Relaxed structures from a DFT study of Be in place of Hf at the 180° domain wall on (010) in polar orthorhombic (Pca21) Hf0.5Zr0.5O2

They can include metastable forms and reference structures, such as a clean host or a free molecule. Learned potentials proposed many of the starting structures, and made any amorphous part.

The defect with the wall at one place (BeHf27O112Zr28, charge -2), relaxed in r2SCAN+rVV10:
168
Lattice="5.0629 5.2509 0 -5.0629 5.2509 0 0.001 0.0001 35.2089" pbc="T T T"
O -1.3 1.374 0.247
O -3.848 6.489 0.25
O 1.214 6.491 0.249
O -1.3 6.625 0.245
Hf 0.001 2.794 1.143
Zr -2.533 5.071 1.147
Zr 2.532 5.071 1.146
Hf 0.001 8.046 1.143
O 1.877 3.269 2.131
O 1.877 8.52 2.131
O -0.644 4.547 2.159
O -0.644 9.798 2.159
O -0.619 1.93 2.899
O -3.162 5.891 2.923
O 1.901 5.891 2.923
O -0.619 7.181 2.898
Zr -2.5 7.7 3.845
Zr 2.563 7.7 3.845
Hf 0.032 0.168 3.853
Hf 0.032 5.419 3.853
O -1.232 3.854 4.831
O -3.778 4.011 4.829
O 1.285 4.011 4.829
O -1.232 9.105 4.831
O 1.294 1.388 5.247
O -1.221 6.477 5.245
O 3.841 6.478 5.245
O 1.294 6.639 5.247
Hf 0.03 2.794 6.189
Zr -2.502 5.078 6.196
Zr 2.561 5.078 6.196
Hf 0.03 8.045 6.189
O 1.895 3.274 7.153
O -0.622 4.554 7.177
O 1.895 8.525 7.153
O -0.622 9.805 7.177
O -0.636 1.933 7.917
O -3.176 5.895 7.945
O 1.887 5.895 7.945
O -0.636 7.183 7.917
Hf 0.006 0.178 8.899
Hf 0.006 5.429 8.899
Zr -2.528 7.701 8.895
Zr 2.535 7.701 8.895
O 1.224 3.879 9.825
O -1.292 4.003 9.827
O 3.771 4.003 9.828
O 1.224 9.13 9.826
O 1.255 1.374 10.27
O -1.26 6.508 10.273
O 3.803 6.508 10.273
O 1.255 6.625 10.27
Hf -0.038 2.806 11.217
Zr -2.568 5.078 11.225
Zr 2.495 5.078 11.225
Hf -0.038 8.057 11.217
O -1.916 3.274 12.156
O 3.147 3.274 12.156
O 0.605 4.563 12.183
O 0.605 9.814 12.184
O 0.601 1.93 12.918
O -1.917 5.91 12.944
O 3.145 5.911 12.944
O 0.601 7.181 12.919
Hf -0.057 0.175 13.927
Hf -0.056 5.425 13.927
Zr -2.589 7.716 13.924
Zr 2.475 7.716 13.923
O 1.187 3.854 14.861
O -1.329 4.032 14.86
O 3.735 4.032 14.861
O 1.188 9.107 14.864
O -1.304 1.406 15.265
O -3.851 6.481 15.262
O 1.212 6.484 15.262
O -1.304 6.655 15.266
Hf -0.055 2.802 16.273
Zr -2.584 5.092 16.282
Zr 2.476 5.093 16.284
Hf -0.055 8.053 16.268
O -1.89 3.299 17.212
O 3.173 3.299 17.205
O 0.624 4.556 17.227
O 0.635 9.797 17.238
O 0.661 1.907 17.915
O -1.864 5.941 17.947
O 3.199 5.941 17.944
O 0.652 7.163 17.921
Hf -0.034 0.176 18.976
Hf -0.037 5.433 18.98
Zr -2.559 7.721 18.977
Zr 2.482 7.73 18.983
O 1.192 3.854 19.87
O -1.329 4.057 19.903
O 3.739 4.05 19.886
O 1.189 9.096 19.92
O -1.273 1.423 20.28
O -3.822 6.49 20.28
O 1.242 6.476 20.287
O -1.273 6.666 20.299
Hf -0.039 2.833 21.301
Zr 2.502 5.081 21.323
Zr -2.587 5.1 21.362
Hf -0.052 8.067 21.377
O -1.866 3.316 22.249
O 3.15 3.268 22.218
O 0.668 4.547 22.245
O 0.586 9.861 22.256
O 0.633 1.862 22.941
O 3.347 5.92 22.935
Be -0.142 0.491 23.032
O -1.792 5.94 22.988
O 0.751 7.145 22.957
Hf 0.035 5.41 24.01
Zr -2.523 7.667 24.065
Zr 2.609 7.674 24.056
O 1.269 3.895 24.888
O -1.209 3.993 24.93
O -1.275 9.112 24.969
O 1.391 8.971 25.075
O 1.295 6.425 25.324
O -1.188 6.556 25.356
O -1.285 1.422 25.459
O -3.672 6.652 25.531
Zr 2.647 5.053 26.236
Hf 0.036 2.775 26.289
Zr -2.579 5.067 26.261
Hf 0.021 8.047 26.257
O 0.754 4.517 27.319
O 0.677 9.791 27.34
O -1.782 3.337 27.361
O -1.778 8.555 27.359
O 0.681 7.156 28.022
O 0.629 1.934 28.099
O -1.864 5.908 28.057
O 3.209 5.897 28.072
Hf -0.022 5.401 28.937
Hf -0.03 0.163 28.995
Zr -2.557 7.698 28.971
Zr 2.519 7.692 28.957
O 1.251 3.845 30.013
O -1.259 4.017 30.017
O 3.795 4.015 30.024
O 1.252 9.091 30.005
O -1.311 1.39 30.426
O -3.855 6.461 30.436
O 1.2 6.457 30.403
O -1.308 6.645 30.409
Hf -0.028 2.787 31.321
Zr -2.555 5.074 31.322
Zr 2.492 5.079 31.325
Hf -0.029 8.03 31.316
O -1.891 3.274 32.337
O -1.893 8.524 32.338
O 0.625 4.534 32.365
O 0.628 9.782 32.361
O 0.607 1.929 33.102
O -1.91 5.884 33.123
O 3.149 5.882 33.128
O 0.614 7.175 33.093
Hf -0.036 0.167 34.028
Hf -0.037 5.421 34.033
Zr -2.568 7.693 34.021
Zr 2.497 7.692 34.022
O -1.266 3.879 35.01
O -3.813 3.983 35.012
O 1.25 3.985 35.013
O -1.266 9.13 35.01

The defect with the wall at one place (BeHf27O112Zr28, charge -2), relaxed in r2SCAN+rVV10:
168
Lattice="5.0629 5.2509 0 -5.0629 5.2509 0 0.001 0.0001 35.2089" pbc="T T T"
O -1.17 1.384 0.213
O -3.718 6.519 0.216
O 1.345 6.519 0.216
O -1.17 6.635 0.213
Hf 0.127 2.816 1.165
Zr -2.408 5.087 1.172
Zr 2.655 5.088 1.173
Hf 0.126 8.068 1.165
O -3.057 3.284 2.101
O 2.007 3.283 2.1
O -0.516 4.573 2.128
O -0.515 9.824 2.129
O -0.506 1.938 2.862
O -3.05 5.922 2.886
O 2.009 5.925 2.884
O -0.509 7.188 2.862
Hf 0.159 0.179 3.877
Zr -2.374 2.479 3.872
Hf 0.155 5.435 3.872
Zr -2.375 7.726 3.871
O -1.082 3.864 4.813
O -3.628 4.046 4.812
O 1.435 4.046 4.8
O -1.083 9.11 4.811
O -1.112 1.235 5.2
O -1.109 6.49 5.209
O -3.656 6.667 5.209
O 1.405 6.668 5.206
Hf 0.162 2.813 6.221
Zr -2.364 5.104 6.242
Zr 2.686 5.101 6.22
Hf 0.156 8.048 6.23
O -3.08 3.318 7.163
O 1.994 3.311 7.155
O -0.522 4.56 7.197
O -0.55 9.794 7.191
O -0.544 1.904 7.838
O -3.088 5.961 7.893
O 1.957 5.957 7.872
O -0.541 7.179 7.883
Hf -4.891 5.401 8.9
Zr 2.68 7.714 8.917
Zr -2.385 7.769 8.941
Hf 0.197 5.41 8.951
O -1.081 3.823 9.854
O -3.613 4.053 9.87
O 1.465 4.069 9.861
O -1.065 9.075 9.932
O -1.116 1.168 10.126
O -1.124 6.451 10.222
O -3.665 6.678 10.244
O 1.412 6.717 10.262
Hf 0.132 2.796 11.272
Zr -2.392 5.118 11.257
Hf 0.094 7.991 11.299
Zr 2.894 5.202 11.506
O -0.645 4.498 12.228
O 1.89 3.337 12.257
O -3.3 3.434 12.35
O -0.493 9.73 12.38
O -1.042 1.837 12.579
O -3.252 5.869 12.935
O 1.705 5.949 12.931
O -0.776 7.094 12.887
Be -4.199 4.607 13.307
Hf -0.04 5.394 13.959
Zr -2.594 7.645 13.994
Zr 2.598 7.585 13.989
O 1.193 9.214 14.787
O -1.288 3.865 14.858
O 1.206 3.995 14.901
O -1.401 8.938 15.054
O -1.263 6.41 15.302
O 1.218 6.573 15.308
O 1.317 1.436 15.44
O 3.729 6.615 15.457
Hf -0.023 2.779 16.241
Zr -2.633 5.077 16.191
Zr 2.594 5.061 16.211
Hf -0.013 8.034 16.206
O 1.82 8.546 17.215
O 1.789 3.352 17.333
O -0.745 4.523 17.28
O -0.646 9.79 17.291
O -0.62 1.937 18.042
O -3.184 5.899 18.026
O 1.885 5.924 18.002
O -0.66 7.167 17.967
Hf 0.042 0.172 18.945
Hf 0.043 5.405 18.887
Zr -2.5 7.702 18.914
Zr 2.573 7.712 18.897
O -3.77 4.016 19.944
O -1.23 3.851 19.957
O 1.281 4.029 19.968
O -1.23 9.101 19.952
O -1.178 6.465 20.348
O 1.331 6.658 20.347
O 1.327 1.395 20.373
O 3.867 6.479 20.374
Hf 0.05 2.798 21.269
Zr -2.47 5.084 21.267
Zr 2.58 5.088 21.269
Hf 0.056 8.039 21.26
O -3.142 3.283 22.275
O 1.921 3.284 22.281
O -0.599 4.546 22.308
O -0.592 9.798 22.298
O -0.577 1.938 23.043
O -0.58 7.186 23.034
O -3.114 5.893 23.068
O 1.941 5.898 23.065
Hf 0.073 0.177 23.973
Hf 0.071 5.431 23.98
Zr -2.461 7.703 23.967
Zr 2.603 7.705 23.967
O 1.304 3.891 24.952
O -1.212 3.996 24.956
O 3.852 3.995 24.953
O 1.305 9.141 24.952
O -1.177 1.251 25.399
O -1.176 6.503 25.4
O -3.725 6.634 25.396
O 1.339 6.635 25.395
Hf 0.041 2.805 26.299
Zr -2.49 5.083 26.304
Zr 2.575 5.082 26.303
Hf 0.042 8.057 26.299
O -1.831 3.28 27.282
O -4.373 4.558 27.309
O 0.69 4.558 27.309
O -1.831 8.531 27.282
O 0.672 1.942 28.049
O 0.672 7.192 28.049
O -1.847 5.901 28.074
O 3.216 5.901 28.075
Hf 0.026 0.18 29.01
Hf 0.026 5.43 29.009
Zr -2.505 7.71 29.003
Zr 2.558 7.71 29.003
O 1.292 3.865 29.983
O -1.224 4.021 29.98
O 3.838 4.021 29.98
O 1.292 9.116 29.983
O -1.23 1.399 30.399
O -3.778 6.488 30.396
O 1.285 6.488 30.395
O -1.231 6.65 30.398
Hf 0.036 2.804 31.347
Hf 0.036 8.055 31.346
Zr -2.495 5.09 31.354
Zr 2.567 5.09 31.354
O -1.824 3.285 32.305
O -4.369 4.564 32.329
O 0.694 4.564 32.329
O -1.824 8.536 32.305
O 0.714 1.943 33.068
O -1.808 5.905 33.096
O 3.255 5.906 33.096
O 0.714 7.193 33.067
Hf 0.076 0.189 34.057
Hf 0.076 5.44 34.057
Zr -2.453 7.712 34.053
Zr 2.61 7.711 34.053
O -1.138 3.887 34.978
O -3.685 4.015 34.979
O 1.378 4.015 34.979
O -1.137 9.139 34.978

The defect with the wall at one place (BeHf27O112Zr28, charge -2), relaxed in r2SCAN+rVV10:
168
Lattice="5.0629 5.2509 0 -5.0629 5.2509 0 0.001 0.0001 35.2089" pbc="T T T"
O -1.294 1.373 0.235
O -3.842 6.498 0.239
O 1.22 6.497 0.239
O -1.294 6.624 0.235
Hf 0.003 2.8 1.157
Zr -2.53 5.072 1.163
Zr 2.533 5.073 1.163
Hf 0.003 8.05 1.157
O 1.882 3.269 2.119
O -0.639 4.555 2.147
O 1.882 8.52 2.119
O -0.639 9.806 2.147
O -0.626 1.93 2.887
O -3.169 5.898 2.911
O 1.894 5.898 2.911
O -0.626 7.181 2.887
Hf 0.026 0.171 3.867
Hf 0.026 5.422 3.867
Zr -2.505 7.705 3.862
Zr 2.558 7.705 3.862
O -1.228 3.857 4.819
O -3.775 4.016 4.817
O 1.288 4.016 4.817
O -1.228 9.107 4.819
O 1.282 1.39 5.235
O -1.234 6.483 5.232
O 3.829 6.483 5.232
O 1.282 6.641 5.235
Hf 0.027 2.8 6.203
Zr -2.506 5.081 6.213
Zr 2.558 5.081 6.213
Hf 0.026 8.05 6.204
O 1.893 3.275 7.141
O 1.892 8.526 7.141
O -0.625 4.562 7.165
O -0.625 9.813 7.165
O -0.65 1.933 7.904
O -3.191 5.904 7.932
O 1.872 5.903 7.933
O -0.65 7.183 7.905
Hf -0.006 0.183 8.914
Hf -0.005 5.433 8.914
Zr -2.539 7.708 8.911
Zr 2.524 7.708 8.911
O 1.208 3.879 9.813
O -1.308 4.012 9.816
O 3.756 4.013 9.817
O 1.209 9.132 9.816
O 1.242 1.374 10.259
O -1.273 6.517 10.263
O 3.789 6.518 10.262
O 1.241 6.627 10.259
Hf -0.047 2.812 11.235
Zr -2.575 5.082 11.243
Zr 2.485 5.083 11.245
Hf -0.048 8.063 11.23
O 3.14 3.277 12.144
O -1.923 3.278 12.151
O 0.594 4.576 12.168
O 0.604 9.818 12.178
O 0.615 1.927 12.905
O -1.907 5.921 12.935
O 3.155 5.921 12.933
O 0.607 7.184 12.911
Hf -0.044 0.179 13.94
Hf -0.048 5.436 13.945
Zr -2.569 7.716 13.942
Zr 2.473 7.725 13.948
O 1.189 3.862 14.827
O 3.735 4.039 14.842
O -1.333 4.046 14.859
O 1.185 9.103 14.876
O -1.28 1.415 15.249
O -3.829 6.494 15.249
O 1.235 6.481 15.256
O -1.28 6.658 15.268
Hf -0.042 2.832 16.261
Zr -2.591 5.098 16.322
Zr 2.498 5.078 16.282
Hf -0.056 8.065 16.337
O -1.872 3.313 17.207
O 3.144 3.265 17.176
O 0.663 4.546 17.204
O 0.58 9.86 17.215
O 0.624 1.863 17.904
O 3.34 5.914 17.898
O 0.743 7.146 17.921
Be -0.149 0.49 17.991
O -1.798 5.935 17.952
Hf 0.034 5.409 18.97
Zr -2.523 7.665 19.025
Zr 2.609 7.671 19.017
O 1.269 3.893 19.848
O -1.208 3.99 19.891
O -1.275 9.108 19.931
O 1.392 8.968 20.037
O 1.296 6.422 20.285
O -1.187 6.553 20.317
O -1.284 1.42 20.42
O -3.67 6.65 20.492
Hf 0.038 2.772 21.249
Zr -2.575 5.065 21.222
Zr 2.649 5.051 21.196
Hf 0.024 8.043 21.218
O -1.775 3.338 22.325
O 0.762 4.512 22.282
O -1.769 8.556 22.323
O 0.685 9.786 22.304
O -1.857 5.907 23.015
O 3.216 5.896 23.031
O 0.688 7.152 22.98
O 0.636 1.931 23.058
Hf -0.017 5.398 23.897
Zr -2.552 7.697 23.931
Zr 2.524 7.691 23.917
Hf -0.026 0.16 23.954
O 1.259 3.837 24.982
O -1.251 4.021 24.985
O 3.803 4.019 24.993
O 1.26 9.083 24.973
O -1.306 1.397 25.383
O -3.85 6.45 25.393
O 1.204 6.445 25.36
O -1.304 6.652 25.366
Hf -0.017 2.78 26.285
Zr -2.545 5.076 26.286
Zr 2.503 5.081 26.29
Hf -0.017 8.024 26.28
O -1.846 3.29 27.326
O -1.847 8.541 27.326
O 0.673 4.51 27.355
O 0.675 9.758 27.351
O 0.638 1.906 28.042
O 0.646 7.152 28.033
O -1.877 5.903 28.062
O 3.182 5.9 28.067
Hf -0.043 0.154 28.99
Hf -0.043 5.408 28.995
Zr -2.577 7.7 28.982
Zr 2.488 7.699 28.983
O 1.224 3.84 30.011
O -1.293 4.014 30.006
O 3.77 4.013 30.006
O 1.224 9.089 30.009
O -1.321 1.391 30.412
O -3.869 6.462 30.41
O 1.194 6.464 30.409
O -1.321 6.642 30.41
Hf -0.048 2.784 31.337
Zr -2.581 5.076 31.342
Zr 2.483 5.076 31.342
Hf -0.049 8.036 31.338
O -1.91 3.273 32.329
O 3.153 3.273 32.329
O 0.607 4.542 32.353
O 0.607 9.793 32.353
O 0.608 1.927 33.088
O -1.915 5.888 33.116
O 3.148 5.888 33.117
O 0.608 7.178 33.088
Hf -0.038 0.172 34.048
Hf -0.038 5.423 34.047
Zr -2.567 7.695 34.041
Zr 2.496 7.695 34.041
O -1.261 3.878 35
O -3.808 3.992 35.002
O 1.254 3.992 35.002
O -1.261 9.129 35

The defect with the wall at one place (BeHf27O112Zr28, charge -2), relaxed in r2SCAN+rVV10:
168
Lattice="5.0629 5.2509 0 -5.0629 5.2509 0 0.001 0.0001 35.2089" pbc="T T T"
O -1.287 1.373 0.235
O -3.835 6.498 0.239
O 1.227 6.498 0.239
O -1.288 6.624 0.235
Hf 0.011 2.799 1.157
Zr -2.522 5.073 1.163
Zr 2.54 5.073 1.163
Hf 0.011 8.05 1.157
O 1.888 3.27 2.122
O 1.888 8.521 2.122
O -0.633 9.804 2.15
O -0.633 4.553 2.15
O -0.615 1.928 2.885
O -3.159 5.9 2.91
O 1.904 5.9 2.91
O -0.616 7.178 2.885
Hf 0.041 0.169 3.867
Hf 0.042 5.42 3.867
Zr -2.489 7.707 3.861
Zr 2.573 7.707 3.861
O -1.211 3.851 4.827
O -3.758 4.022 4.825
O 1.305 4.022 4.825
O -1.212 9.101 4.827
O 1.298 1.398 5.231
O -1.218 6.475 5.229
O 3.845 6.476 5.229
O 1.298 6.649 5.231
Hf 0.041 2.795 6.208
Zr -2.491 5.085 6.217
Zr 2.572 5.085 6.217
Hf 0.04 8.046 6.208
O 1.881 3.291 7.168
O -0.638 4.543 7.194
O 1.882 8.542 7.167
O -0.638 9.794 7.193
O -0.65 1.91 7.887
O -3.192 5.924 7.913
O 1.87 5.925 7.912
O -0.65 7.161 7.887
Hf 0.033 0.17 8.917
Hf 0.033 5.421 8.917
Zr -2.498 7.716 8.914
Zr 2.566 7.715 8.913
O -3.754 4.031 9.849
O 1.308 4.033 9.848
O -1.208 9.103 9.85
O -1.208 3.851 9.852
O 1.285 1.399 10.256
O -1.23 6.484 10.254
O 3.832 6.484 10.253
O 1.286 6.652 10.255
Hf 0.041 2.805 11.262
Zr -2.491 5.085 11.269
Zr 2.57 5.087 11.271
Hf 0.04 8.057 11.257
O 1.907 3.276 12.169
O -0.617 4.569 12.198
O 1.897 8.531 12.178
O -0.615 9.822 12.194
O -0.656 1.93 12.93
O -0.656 7.183 12.93
O -3.192 5.911 12.961
O 1.863 5.919 12.958
Hf 0.001 0.185 13.965
Hf -0.01 5.446 13.97
Zr -2.53 7.712 13.967
Zr 2.516 7.714 13.974
O 1.205 3.887 14.82
O 3.753 4.021 14.835
O -1.314 4.023 14.852
O 1.205 9.129 14.864
O 1.24 1.386 15.285
O -1.276 6.523 15.304
O 3.792 6.528 15.287
O 1.238 6.624 15.296
Hf -0.041 2.841 16.263
Zr -2.589 5.09 16.321
Zr 2.5 5.066 16.28
Hf -0.052 8.074 16.335
O 3.112 3.244 17.152
O -1.913 3.294 17.184
O 0.63 4.566 17.186
O 0.541 9.886 17.186
O 0.561 1.88 17.936
O 3.286 5.892 17.929
Be -0.192 0.498 17.995
O -1.848 5.914 17.98
O 0.688 7.17 17.953
Hf 0.018 5.414 18.975
Zr -2.54 7.661 19.028
Zr 2.594 7.67 19.021
O 1.257 3.9 19.843
O -1.22 3.985 19.887
O -1.288 9.101 19.926
O 1.381 8.973 20.036
O 1.285 6.426 20.291
O -1.198 6.55 20.325
O -1.295 1.419 20.426
O -3.678 6.657 20.499
Hf 0.027 2.775 21.249
Zr -2.585 5.065 21.223
Zr 2.64 5.051 21.194
Hf 0.014 8.044 21.218
O -1.786 3.34 22.323
O 0.751 4.515 22.279
O -1.78 8.557 22.321
O 0.673 9.789 22.302
O -1.868 5.907 23.018
O 3.205 5.895 23.033
O 0.677 7.155 22.983
O 0.625 1.934 23.06
Hf -0.024 5.4 23.897
Zr -2.56 7.697 23.931
Zr 2.516 7.691 23.918
Hf -0.034 0.162 23.954
O 1.254 3.839 24.981
O -1.256 4.021 24.985
O 3.798 4.019 24.993
O 1.254 9.085 24.973
O -1.312 1.398 25.384
O 1.199 6.446 25.36
O -3.855 6.451 25.393
O -1.309 6.653 25.367
Hf -0.021 2.781 26.285
Zr -2.549 5.077 26.286
Zr 2.499 5.082 26.289
Hf -0.022 8.025 26.28
O -1.849 3.292 27.325
O -1.85 8.542 27.326
O 0.669 4.51 27.355
O 0.672 9.759 27.351
O 0.636 1.907 28.042
O 0.644 7.153 28.033
O -1.878 5.903 28.062
O 3.181 5.9 28.067
Hf -0.043 0.156 28.99
Hf -0.044 5.409 28.995
Zr -2.577 7.7 28.982
Zr 2.488 7.699 28.983
O 1.225 3.841 30.01
O -1.292 4.014 30.006
O 3.771 4.014 30.007
O 1.225 9.09 30.009
O -1.321 1.391 30.412
O -3.868 6.462 30.41
O 1.195 6.464 30.409
O -1.32 6.643 30.41
Hf -0.046 2.784 31.337
Zr -2.579 5.077 31.342
Zr 2.485 5.077 31.342
Hf -0.047 8.037 31.338
O -1.906 3.274 32.329
O 3.156 3.274 32.329
O 0.611 4.542 32.353
O 0.611 9.793 32.354
O 0.613 1.928 33.088
O -1.91 5.888 33.116
O 3.153 5.888 33.117
O 0.613 7.179 33.088
Hf -0.032 0.172 34.048
Hf -0.032 5.423 34.047
Zr -2.561 7.695 34.041
Zr 2.502 7.695 34.041
O -1.254 3.878 35.001
O -3.801 3.992 35.003
O 1.261 3.992 35.003
O -1.254 9.128 35.001

The defect with the wall at one place (BeHf27O112Zr28, charge -2), relaxed in r2SCAN+rVV10:
168
Lattice="5.0629 5.2509 0 -5.0629 5.2509 0 0.001 0.0001 35.2089" pbc="T T T"
O -1.235 1.373 0.233
O -3.783 6.497 0.236
O 1.28 6.497 0.236
O -1.235 6.623 0.233
Hf 0.067 2.8 1.152
Zr -2.467 5.072 1.158
Zr 2.596 5.072 1.158
Hf 0.067 8.05 1.152
O -3.115 3.269 2.117
O 1.948 3.269 2.117
O -0.573 4.553 2.145
O -0.573 9.804 2.145
O -0.552 1.927 2.88
O -3.095 5.9 2.905
O 1.968 5.9 2.905
O -0.552 7.178 2.88
Hf 0.109 0.168 3.861
Hf 0.109 5.419 3.861
Zr -2.422 7.707 3.855
Zr 2.641 7.707 3.855
O -1.141 3.85 4.821
O -3.687 4.023 4.819
O 1.375 4.023 4.819
O -1.141 9.101 4.822
O -1.147 1.225 5.223
O -1.147 6.476 5.223
O -3.694 6.649 5.225
O 1.369 6.649 5.225
Hf 0.115 2.796 6.2
Zr -2.417 5.085 6.21
Zr 2.645 5.085 6.21
Hf 0.115 8.046 6.201
O -3.107 3.292 7.163
O 1.956 3.292 7.162
O -0.563 4.543 7.188
O -0.564 9.793 7.189
O -0.569 1.909 7.877
O -3.111 5.928 7.904
O 1.951 5.928 7.903
O -0.569 7.159 7.878
Hf 0.122 0.17 8.908
Hf 0.122 5.419 8.908
Zr -2.408 7.72 8.904
Zr 2.656 7.719 8.904
O -1.114 3.846 9.85
O -3.662 4.04 9.849
O 1.403 4.04 9.849
O -1.115 9.098 9.851
O -1.14 1.225 10.241
O -1.139 6.479 10.241
O -3.686 6.661 10.243
O 1.376 6.66 10.242
Hf 0.133 2.803 11.257
Zr -2.399 5.093 11.266
Zr 2.661 5.092 11.266
Hf 0.132 8.053 11.252
O -3.096 3.299 12.19
O 1.97 3.297 12.195
O -0.547 4.556 12.212
O -0.555 9.799 12.22
O -0.578 1.905 12.898
O -3.118 5.941 12.928
O 1.942 5.944 12.927
O -0.575 7.161 12.903
Hf 0.121 0.173 13.959
Hf 0.118 5.434 13.963
Zr -2.398 7.726 13.966
Zr 2.646 7.723 13.958
O -1.107 3.858 14.854
O -3.648 4.048 14.873
O 1.415 4.055 14.874
O -1.1 9.096 14.891
O -1.152 1.244 15.259
O 1.362 1.415 15.27
O -1.155 6.479 15.275
O 1.363 6.663 15.28
Hf 0.135 2.84 16.273
Zr -2.412 5.079 16.322
Zr 2.682 5.094 16.328
Hf 0.15 8.071 16.353
O -3.049 3.264 17.206
O 1.986 3.302 17.203
O -0.562 4.554 17.221
O -0.471 9.875 17.207
O -0.523 1.873 17.919
O -0.637 7.149 17.945
Be 0.238 0.498 18.007
O -3.245 5.912 17.955
O 1.902 5.923 17.968
Hf 0.063 5.419 18.994
Zr 2.645 7.624 19.041
Zr -2.49 7.702 19.034
O 1.273 3.902 19.861
O -1.202 3.985 19.877
O 1.394 8.976 19.999
O -1.277 9.117 19.964
O -1.187 6.463 20.326
O 1.293 6.525 20.333
O -1.266 1.355 20.471
O -3.648 6.712 20.484
Zr -2.582 5.057 21.203
Zr 2.636 5.054 21.229
Hf 0.03 8.054 21.219
Hf 0.033 2.775 21.254
O -1.803 3.328 22.308
O 0.738 4.523 22.279
O -1.782 8.552 22.329
O 0.67 9.794 22.286
O -1.871 5.898 23.023
O 0.671 7.169 23.003
O 0.624 1.935 23.064
O 3.196 5.884 23.065
Hf -0.019 5.409 23.904
Zr -2.547 7.688 23.936
Zr 2.527 7.692 23.925
Hf -0.02 0.159 23.958
O 1.269 3.842 24.979
O -1.242 4.016 24.983
O 3.816 4.013 24.996
O 1.268 9.091 24.972
O -1.292 1.396 25.391
O -3.839 6.45 25.395
O 1.217 6.452 25.369
O -1.292 6.647 25.372
Hf -0.001 2.781 26.285
Zr -2.53 5.075 26.289
Zr 2.519 5.082 26.288
Hf -0.002 8.025 26.283
O -1.828 3.291 27.324
O -1.83 8.541 27.326
O 0.689 4.511 27.353
O 0.694 9.758 27.351
O 0.662 1.909 28.043
O 0.668 7.156 28.038
O -1.853 5.9 28.065
O 3.205 5.897 28.069
Hf -0.014 0.157 28.991
Hf -0.013 5.41 28.996
Zr -2.546 7.698 28.984
Zr 2.518 7.697 28.984
O 1.259 3.841 30.009
O -1.258 4.012 30.005
O 3.805 4.012 30.006
O 1.259 9.091 30.008
O -1.286 1.39 30.413
O -3.833 6.462 30.41
O 1.23 6.464 30.41
O -1.286 6.641 30.411
Hf -0.009 2.783 31.337
Zr -2.541 5.076 31.341
Zr 2.523 5.076 31.342
Hf -0.009 8.035 31.337
O -1.866 3.274 32.327
O -1.866 8.525 32.327
O 0.651 4.54 32.351
O 0.651 9.791 32.352
O 0.658 1.928 33.087
O -1.865 5.886 33.115
O 3.198 5.886 33.115
O 0.658 7.179 33.087
Hf 0.017 0.172 34.046
Hf 0.017 5.423 34.046
Zr -2.512 7.693 34.04
Zr 2.551 7.694 34.04
O -1.202 3.876 34.997
O -3.749 3.993 34.999
O 1.314 3.993 34.999
O -1.202 9.127 34.997
